Relaxed point defects in ScCuSn (F-43m)

Each is one defect in a periodic cell, named by the atoms that it adds and removes. Nearby atoms may have rearranged, and its site needn't be the most stable one. Unless it was free, the lattice is the bulk crystal's, which may come from another functional.

One Sc vacancy (Cu16Sc15Sn16), relaxed in r2SCAN:
47
Lattice="-6.1961 6.1961 -6.1961 6.1961 6.1961 -6.1961 6.1961 -6.1961 -6.1961" pbc="T T T"
Cu 4.645 1.551 -13.941
Cu 1.551 4.645 -13.941
Sc 3.092 0.018 -12.374
Sn 6.193 0.004 -12.389
Sc 0.018 3.092 -12.374
Sc 6.178 3.104 -12.374
Sn 0.004 6.193 -12.389
Sc 3.104 6.178 -12.374
Sn 3.098 3.098 -12.346
Cu 4.645 -1.549 -10.841
Cu 1.57 1.57 -10.822
Cu 7.745 1.551 -10.841
Cu -1.549 4.645 -10.841
Cu 4.626 4.626 -10.822
Cu 1.551 7.745 -10.841
Sc 0.018 0.018 -9.301
Sn 3.098 0.047 -9.294
Sc 6.178 0.018 -9.288
Sn 9.294 0 -9.294
Sn 0.047 3.098 -9.294
Sn 6.15 3.098 -9.294
Sn 3.098 6.15 -9.294
Sc 0.018 6.178 -9.288
Sc 6.178 6.178 -9.301
Sn 0 9.294 -9.294
Cu 4.626 1.57 -7.766
Cu 1.57 4.626 -7.766
Cu 1.551 -1.549 -7.747
Cu -1.549 1.551 -7.747
Cu 7.745 4.645 -7.747
Cu 4.645 7.745 -7.747
Sn 3.098 -3.098 -6.196
Sn 0.004 0.004 -6.2
Sc 3.104 0.018 -6.214
Sn -3.098 3.098 -6.196
Sc 0.018 3.104 -6.214
Sn 3.098 3.098 -6.243
Sc 6.178 3.092 -6.214
Sc 3.092 6.178 -6.214
Sn 6.193 6.193 -6.2
Cu 1.551 1.551 -4.647
Cu 4.645 4.645 -4.647
Sc 3.098 -3.098 -3.098
Sn 3.098 0 -3.098
Sc -3.098 3.098 -3.098
Sn 0 3.098 -3.098
Sc 3.098 3.098 -3.098

One Cu vacancy (Cu15Sc16Sn16), relaxed in r2SCAN:
47
Lattice="-6.1961 6.1961 -6.1961 6.1961 6.1961 -6.1961 6.1961 -6.1961 -6.1961" pbc="T T T"
Sn 6.202 3.122 -15.496
Sn 3.122 6.202 -15.496
Cu 4.644 1.553 -13.938
Cu 1.553 4.644 -13.938
Sn 6.172 0.006 -12.386
Sn 3.12 3.12 -12.414
Sc 6.208 3.105 -12.4
Sn 0.006 6.172 -12.386
Sc 3.105 6.208 -12.4
Sc 2.993 0.105 -12.287
Sc 0.105 2.993 -12.287
Cu 4.644 -1.546 -10.839
Cu 7.745 1.549 -10.843
Cu -1.546 4.644 -10.839
Cu 4.644 4.644 -10.847
Cu 1.549 7.745 -10.843
Sc 0.105 0.105 -9.4
Sc 2.993 2.993 -9.4
Sn 6.202 -3.104 -9.27
Sn 3.12 -0.022 -9.273
Sc 6.208 -0.007 -9.287
Sn -0.022 3.12 -9.273
Sn 6.172 3.092 -9.3
Sc 9.282 3.105 -9.287
Sn -3.104 6.202 -9.27
Sc -0.007 6.208 -9.287
Sn 3.092 6.172 -9.3
Sc 6.189 6.189 -9.306
Sc 3.105 9.282 -9.287
Cu 1.553 -1.546 -7.748
Cu 4.644 1.545 -7.748
Cu -1.546 1.553 -7.748
Cu 1.545 4.644 -7.748
Sn 3.122 -3.104 -6.19
Sn 0.006 0.006 -6.22
Sc 3.105 -0.007 -6.184
Sn -3.104 3.122 -6.19
Sc -0.007 3.105 -6.184
Sn 3.092 3.092 -6.22
Sc 6.189 3.086 -6.204
Sc 3.086 6.189 -6.204
Sn 6.174 6.174 -6.218
Cu 4.65 4.65 -4.651
Cu 1.549 1.549 -4.647
Sc 3.105 3.105 -3.11
Cu 1.545 -1.546 -1.546
Cu -1.546 1.545 -1.546

One Sn vacancy (Cu16Sc16Sn15), relaxed in r2SCAN:
47
Lattice="-6.1961 6.1961 -6.1961 6.1961 6.1961 -6.1961 6.1961 -6.1961 -6.1961" pbc="T T T"
Sc 6.131 6.131 -15.626
Sn 3.089 3.089 -12.418
Sc 6.194 3.096 -12.388
Sn 9.291 3.083 -12.39
Sc 3.096 6.194 -12.388
Sn 3.083 9.291 -12.39
Cu 1.513 1.513 -10.855
Cu 7.752 1.543 -10.853
Cu 1.543 7.752 -10.853
Cu 4.644 4.645 -10.839
Sn 3.083 -0.002 -9.291
Sc 6.192 -0.002 -9.292
Sn 9.291 0.03 -9.291
Sn -0.002 3.083 -9.291
Sc 3.094 3.094 -9.304
Sn 6.194 3.095 -9.279
Sc -0.003 6.192 -9.292
Sn 3.095 6.194 -9.279
Sn 0.029 9.291 -9.291
Sc 6.184 6.184 -9.233
Cu 7.753 -1.557 -7.753
Cu 1.543 -1.539 -7.752
Cu -1.539 1.543 -7.752
Cu -1.558 7.753 -7.753
Cu 4.657 1.556 -7.739
Cu 1.556 4.657 -7.739
Cu 7.709 4.659 -7.709
Cu 4.658 7.709 -7.709
Sc 6.184 -3.16 -6.184
Sn 0 0 -6.205
Sc 3.096 -0.004 -6.194
Sn 6.196 0.008 -6.197
Sc -0.004 3.096 -6.194
Sn 3.095 3.095 -6.226
Sc -3.16 6.184 -6.184
Sn 0.008 6.197 -6.197
Sc 6.131 3.234 -6.131
Sc 3.234 6.131 -6.131
Cu 4.644 -1.553 -4.645
Cu 1.557 1.557 -4.639
Cu -1.553 4.645 -4.645
Sc 3.214 3.214 -3.214
Sc 3.094 -3.088 -3.094
Sn 3.089 0.026 -3.089
Sc -3.088 3.094 -3.094
Sn 0.026 3.089 -3.089
Cu 0.17 0.17 -0.17
